Relaxed structures: R-3m BaTiF6(11-20) on P63/mmc GaS(0001)

3 cells of BaTiF6(11-20) on 8 of GaS(0001), with [0001] along [11-20]; the film is strained by −0.3% and −2.6% in the plane and +1.2% along its normal. The learned potential PET-MAD placed the film on the substrate, for up to three pairs of terminations. DFT then relaxed up to 6 Å on each side of the interface, with the rest of the substrate held and the rest of the film rigid, and the same atoms of each slab alone.

The interface (15 Ba, 90 F, 48 Ga, 48 S and 15 Ti atoms), relaxed in r2SCAN+rVV10:
216
Lattice="7.1568 0 0 0 12.3959 0 0 0 53.76" pbc="T T F"
S 0 2.069 6.716
S 3.579 2.069 6.716
S 1.789 5.168 6.716
S 5.368 5.168 6.716
S 0 8.267 6.716
S 3.579 8.267 6.716
S 1.789 11.366 6.716
S 5.368 11.366 6.716
Ga 1.789 1.036 7.796
Ga 5.368 1.036 7.796
Ga 0 4.135 7.796
Ga 3.578 4.135 7.796
Ga 1.789 7.234 7.796
Ga 5.368 7.234 7.796
Ga 0 10.333 7.796
Ga 3.578 10.333 7.796
Ga 1.791 1.032 10.242
Ga 5.37 1.032 10.242
Ga 0.002 4.131 10.242
Ga 3.58 4.131 10.242
Ga 1.791 7.23 10.242
Ga 5.37 7.23 10.242
Ga 0.002 10.329 10.242
Ga 3.58 10.329 10.242
S 0 2.066 11.318
S 3.578 2.066 11.318
S 1.789 5.165 11.318
S 5.368 5.165 11.318
S 0 8.264 11.318
S 3.578 8.264 11.318
S 1.789 11.363 11.318
S 5.368 11.363 11.318
S 1.789 1.033 14.469
S 5.368 1.033 14.469
S 0 4.132 14.469
S 3.578 4.132 14.469
S 1.789 7.231 14.469
S 5.368 7.231 14.469
S 0 10.33 14.469
S 3.578 10.33 14.469
Ga 0 2.066 15.543
Ga 3.578 2.066 15.543
Ga 1.789 5.165 15.543
Ga 5.368 5.165 15.543
Ga 0 8.264 15.543
Ga 3.578 8.264 15.543
Ga 1.789 11.363 15.543
Ga 5.368 11.363 15.543
Ga 0 2.066 17.98
Ga 3.578 2.066 17.98
Ga 1.789 5.165 17.98
Ga 5.368 5.165 17.98
Ga 0 8.264 17.98
Ga 3.578 8.264 17.98
Ga 1.789 11.363 17.98
Ga 5.368 11.363 17.98
S 1.789 1.033 19.053
S 5.368 1.033 19.053
S 0 4.132 19.053
S 3.578 4.132 19.053
S 1.789 7.231 19.053
S 5.368 7.231 19.053
S 0 10.33 19.053
S 3.578 10.33 19.053
S 0 2.066 22.205
S 3.578 2.066 22.205
S 1.789 5.165 22.205
S 5.368 5.165 22.205
S 0 8.264 22.205
S 3.578 8.264 22.205
S 1.789 11.363 22.205
S 5.368 11.363 22.205
Ga 1.785 1.036 23.277
Ga 5.369 1.033 23.281
Ga 0.003 4.131 23.282
Ga 3.574 4.135 23.274
Ga 1.794 7.23 23.278
Ga 5.365 7.234 23.276
Ga 3.583 10.329 23.277
Ga 7.154 10.333 23.275
Ga 1.782 1.03 25.71
Ga 5.357 1.036 25.724
Ga 3.566 4.135 25.704
Ga 7.148 4.133 25.726
Ga 1.799 7.233 25.719
Ga 5.375 7.233 25.708
Ga 0.008 10.331 25.708
Ga 3.586 10.33 25.717
S 3.561 2.076 26.766
S 7.15 2.062 26.81
S 1.784 5.165 26.809
S 5.35 5.167 26.761
S 0.011 8.262 26.762
S 3.592 8.263 26.808
S 1.797 11.358 26.766
S 5.375 11.361 26.806
F 3.991 4.037 29.509
F 1.545 9.479 29.473
F 4.072 1.179 29.563
F 6.473 5.38 29.556
F 6.213 8.15 29.606
F 1.516 12.354 29.581
Ti 2.785 0.603 30.741
F 1.762 2.178 30.681
F 6.275 3.189 30.747
Ti 5.194 4.731 30.705
F 4.083 6.258 30.661
Ti 0.337 8.868 30.71
F 6.425 10.415 30.656
F 1.438 7.334 30.753
F 3.795 11.417 30.772
Ba 6.364 0.6 30.945
Ba 1.617 4.745 30.93
Ba 3.913 8.844 30.932
F 3.903 1.29 32.109
F 4.071 4.062 32.084
F 6.273 5.447 32.092
F 6.412 8.235 32.134
F 1.463 9.604 32.05
F 1.656 12.377 32.134
F 1.514 3.365 33.246
F 3.894 7.489 33.241
F 6.282 11.621 33.244
F 6.413 1.927 33.267
F 1.64 6.059 33.265
F 4.021 10.184 33.269
F 4.035 0.013 34.542
Ba 3.965 2.665 34.497
F 6.421 4.149 34.54
Ba 6.346 6.799 34.492
F 1.654 8.282 34.526
Ba 1.574 10.932 34.497
F 1.51 1.183 34.579
Ti 0.385 2.663 34.571
F 3.892 5.31 34.564
Ti 2.768 6.792 34.572
F 6.282 9.445 34.583
Ti 5.153 10.922 34.57
F 6.401 1.941 35.847
F 1.51 3.4 35.846
F 1.629 6.073 35.847
F 3.896 7.532 35.846
F 4.015 10.205 35.847
F 6.281 11.664 35.846
F 3.895 1.335 36.958
F 4.012 4.011 36.958
F 6.28 5.467 36.958
F 6.397 8.143 36.958
F 1.509 9.599 36.958
F 1.626 12.275 36.958
Ti 2.762 0.606 38.261
Ba 6.341 0.608 38.26
F 1.633 2.075 38.264
F 6.277 3.268 38.257
Ba 1.569 4.74 38.26
Ti 5.147 4.737 38.261
F 4.019 6.207 38.264
F 1.505 7.4 38.257
Ti 0.376 8.87 38.261
Ba 3.955 8.872 38.26
F 6.405 10.339 38.264
F 3.891 11.532 38.257
F 3.896 1.334 39.562
F 4.015 4.007 39.562
F 6.281 5.466 39.562
F 6.401 8.139 39.562
F 1.51 9.598 39.562
F 1.629 12.271 39.562
F 6.397 1.945 40.674
F 1.509 3.401 40.674
F 1.626 6.077 40.674
F 3.895 7.533 40.674
F 4.012 10.209 40.674
F 6.28 11.665 40.674
F 4.019 0.009 41.979
F 1.505 1.202 41.972
Ti 0.376 2.671 41.976
Ba 3.955 2.674 41.976
F 6.405 4.141 41.979
F 3.891 5.335 41.972
Ti 2.762 6.804 41.976
Ba 6.341 6.806 41.976
F 1.633 8.273 41.979
F 6.277 9.466 41.972
Ba 1.569 10.938 41.976
Ti 5.147 10.935 41.976
F 6.404 1.94 43.265
F 1.502 3.396 43.27
F 1.633 6.072 43.265
F 3.888 7.528 43.27
F 4.018 10.204 43.265
F 6.274 11.66 43.27
F 3.867 1.305 44.44
F 4.04 4.066 44.432
F 6.253 5.437 44.44
F 6.426 8.198 44.432
F 1.482 9.569 44.44
F 1.655 12.33 44.432
Ba 6.342 0.611 45.599
Ba 1.571 4.743 45.599
Ba 3.956 8.875 45.599
Ti 2.762 0.611 45.823
F 1.688 2.163 45.827
F 6.22 3.193 45.807
Ti 5.147 4.743 45.823
F 4.074 6.295 45.827
F 1.449 7.325 45.807
Ti 0.376 8.875 45.823
F 6.459 10.427 45.827
F 3.834 11.457 45.807
F 3.997 1.243 47.017
F 3.913 4.092 47.007
F 6.383 5.375 47.017
F 6.298 8.224 47.007
F 1.611 9.507 47.017
F 1.527 12.356 47.007

The strained slab of R-3m BaTiF6(11-20) alone (15 Ba, 90 F and 15 Ti atoms), relaxed in r2SCAN+rVV10:
120
Lattice="7.1568 0 0 0 12.3959 0 0 0 30.72" pbc="T T F"
F 4.024 1.186 6.6
F 6.408 5.318 6.6
F 1.637 9.45 6.599
F 3.915 4.034 6.654
F 6.302 8.165 6.654
F 1.531 12.298 6.654
F 1.699 2.154 7.75
Ti 2.771 0.604 7.799
Ti 5.155 4.735 7.799
F 4.085 6.285 7.751
Ti 0.385 8.868 7.799
F 6.47 10.417 7.75
F 6.222 3.183 7.9
F 1.451 7.315 7.9
F 3.836 11.447 7.901
Ba 6.349 0.595 8.075
Ba 1.576 4.727 8.075
Ba 3.963 8.859 8.075
F 3.88 1.34 9.164
F 4.041 4.116 9.218
F 6.266 5.472 9.163
F 6.427 8.248 9.218
F 1.495 9.605 9.163
F 1.655 12.381 9.218
F 6.409 1.905 10.405
F 1.513 3.338 10.365
F 1.638 6.037 10.405
F 3.899 7.47 10.365
F 4.023 10.169 10.405
F 6.284 11.602 10.365
F 4.043 0.013 11.64
Ba 3.962 2.665 11.597
F 6.428 4.145 11.641
Ba 6.347 6.796 11.597
F 1.657 8.277 11.64
Ba 1.577 10.929 11.597
F 1.512 1.175 11.709
Ti 0.384 2.654 11.702
F 3.897 5.307 11.709
Ti 2.77 6.786 11.702
F 6.283 9.439 11.709
Ti 5.155 10.918 11.702
F 6.397 1.942 12.975
F 1.506 3.401 12.975
F 1.625 6.074 12.975
F 3.891 7.533 12.975
F 4.011 10.206 12.975
F 6.277 11.665 12.975
F 3.891 1.336 14.086
F 4.007 4.013 14.087
F 6.276 5.468 14.086
F 6.393 8.145 14.087
F 1.505 9.6 14.086
F 1.622 12.277 14.087
Ti 2.757 0.607 15.389
Ba 6.336 0.609 15.388
F 1.629 2.076 15.392
F 6.272 3.27 15.385
Ba 1.565 4.741 15.388
Ti 5.143 4.739 15.389
F 4.015 6.208 15.392
F 1.501 7.402 15.385
Ti 0.372 8.871 15.389
Ba 3.951 8.873 15.388
F 6.4 10.34 15.392
F 3.887 11.534 15.385
F 3.891 1.335 16.69
F 4.011 4.008 16.69
F 6.277 5.467 16.69
F 6.397 8.14 16.69
F 1.506 9.599 16.69
F 1.625 12.272 16.69
F 6.393 1.947 17.802
F 1.505 3.402 17.802
F 1.622 6.079 17.802
F 3.891 7.534 17.802
F 4.007 10.211 17.802
F 6.276 11.666 17.802
F 4.015 0.01 19.107
F 1.501 1.204 19.1
Ti 0.372 2.673 19.104
Ba 3.951 2.675 19.104
F 6.4 4.142 19.107
F 3.887 5.336 19.1
Ti 2.757 6.805 19.104
Ba 6.336 6.807 19.104
F 1.629 8.274 19.107
F 6.272 9.468 19.1
Ba 1.565 10.939 19.104
Ti 5.143 10.937 19.104
F 6.4 1.941 20.393
F 1.498 3.397 20.398
F 1.628 6.073 20.393
F 3.884 7.529 20.398
F 4.014 10.205 20.393
F 6.269 11.661 20.398
F 3.863 1.306 21.568
F 4.036 4.067 21.561
F 6.249 5.438 21.568
F 6.422 8.199 21.561
F 1.478 9.57 21.568
F 1.651 12.331 21.561
Ba 6.338 0.612 22.727
Ba 1.567 4.744 22.727
Ba 3.952 8.876 22.727
F 6.216 3.194 22.935
F 1.445 7.326 22.935
F 3.83 11.458 22.935
Ti 2.757 0.612 22.951
F 1.684 2.164 22.956
Ti 5.143 4.744 22.951
F 4.069 6.296 22.956
Ti 0.372 8.876 22.951
F 6.455 10.428 22.956
F 3.993 1.244 24.145
F 3.909 4.093 24.135
F 6.378 5.376 24.145
F 6.294 8.225 24.135
F 1.607 9.508 24.145
F 1.523 12.357 24.135
